Relaxed structures: P63/mmc Co(0001) on Pm-3m MgPd(111)

3 cells of Co(0001) on 1 of MgPd(111), with [01-10] along [10-1]; the film is strained by +4.0% and +4.0% in the plane and −4.4% along its normal. The learned potential PET-MAD placed the film on the substrate, for up to three pairs of terminations. DFT then relaxed up to 6 Å on each side of the interface, with the rest of the substrate held and the rest of the film rigid, and the same atoms of each slab alone.

The interface (Co18Mg7Pd7), relaxed in r2SCAN+rVV10:
32
Lattice="4.4437 0 0 -2.2219 3.8484 0 0 0 36" pbc="T T F"
Mg 0.004 2.569 6.503
Pd 2.224 1.285 7.538
Mg 0.004 0.002 8.278
Pd 0.003 2.566 9.229
Mg 2.224 1.282 10.157
Pd 0.001 0 11.03
Mg 0 2.566 11.927
Pd 2.222 1.283 12.834
Mg 4.442 0.003 13.75
Pd -0.003 2.57 14.668
Mg 2.219 1.289 15.452
Pd -0.005 0.011 16.45
Mg -0.01 2.583 17.473
Pd 2.21 1.305 17.957
Co 0.645 1.257 19.951
Co -1.508 2.662 19.957
Co 0.779 3.821 19.955
Co 1.469 0.016 21.856
Co 3.658 1.306 21.851
Co 1.448 2.555 21.852
Co 2.943 0.012 23.855
Co 0.711 1.295 23.855
Co 2.937 2.585 23.856
Co 1.457 0.016 25.784
Co 3.679 1.298 25.784
Co 1.457 2.581 25.784
Co 2.938 0.016 27.696
Co 0.716 1.298 27.696
Co 2.938 2.581 27.696
Co 1.457 0.016 29.609
Co 3.679 1.298 29.609
Co 1.457 2.581 29.609

The strained slab of P63/mmc Co(0001) alone (Co18), relaxed in r2SCAN+rVV10:
18
Lattice="4.4437 0 0 -2.2219 3.8484 0 0 0 23.04" pbc="T T F"
Co 2.933 0.014 6.691
Co 0.711 1.297 6.691
Co 2.933 2.58 6.691
Co 1.45 0.011 8.556
Co 3.672 1.293 8.556
Co 1.45 2.576 8.556
Co 2.934 0.016 10.559
Co 0.712 1.299 10.559
Co 2.934 2.582 10.559
Co 1.453 0.017 12.476
Co 3.675 1.3 12.476
Co 1.453 2.583 12.476
Co 2.935 0.017 14.389
Co 0.713 1.3 14.389
Co 2.935 2.583 14.389
Co 1.453 0.017 16.302
Co 3.675 1.3 16.302
Co 1.453 2.583 16.302

The interface (Co18Mg7Pd7), relaxed in r2SCAN+rVV10:
32
Lattice="4.4437 0 0 -2.2219 3.8484 0 0 0 35.84" pbc="T T F"
Pd 2.225 1.286 6.575
Mg 0.003 0.002 7.198
Pd 0.003 2.568 8.092
Mg 2.223 1.283 9.079
Pd 0.001 0.001 9.967
Mg 0 2.565 10.83
Pd 2.222 1.283 11.745
Mg 0 0 12.652
Pd 0.002 2.567 13.535
Mg 2.222 1.287 14.5
Pd -0.002 0.007 15.268
Mg -0.002 2.574 16.291
Pd 2.221 1.29 17.298
Mg -0.001 0.01 17.785
Co 1.587 0.043 19.748
Co -0.799 1.401 19.743
Co 1.435 2.5 19.753
Co -0.004 0.025 21.571
Co 2.218 1.305 21.672
Co -0.006 2.588 21.673
Co 1.473 0.033 23.643
Co -0.737 1.308 23.644
Co 1.485 2.606 23.641
Co -0.001 0.031 25.573
Co 2.221 1.314 25.573
Co -0.001 2.597 25.573
Co 1.48 0.031 27.485
Co -0.742 1.314 27.485
Co 1.48 2.597 27.485
Co -0.001 0.031 29.398
Co 2.221 1.314 29.398
Co -0.001 2.597 29.398
